Relaxed surfaces of Li2Ni3Zn4 (P-3m1)

Miller indices refer to the conventional cell with roughly a = 4.1 Å, c = 7.5 Å. A slab's termination, or an adsorbate's site, needn't be the most stable one. Unless it was free, the lattice is the bulk crystal's, which may come from another functional.

A (0001) slab (4 Li, 6 Ni and 8 Zn atoms), relaxed in r2SCAN:
18
Lattice="4.0575 0 0 -2.0288 3.5139 0 0 0 28.5213" pbc="T T F"
Li 0 2.343 6.929
Zn 0 0 8.103
Ni 2.029 1.171 8.779
Zn 0 2.343 9.574
Ni 0 0 10.503
Zn 2.029 1.171 11.27
Ni 0 2.343 12.022
Zn 0 0 12.922
Li 2.029 1.171 13.837
Li 0 2.343 14.684
Zn 0 0 15.6
Ni 2.029 1.171 16.499
Zn 0 2.343 17.251
Ni 0 0 18.018
Zn 2.029 1.171 18.948
Ni 0 2.343 19.742
Zn 0 0 20.419
Li 2.029 1.171 21.592
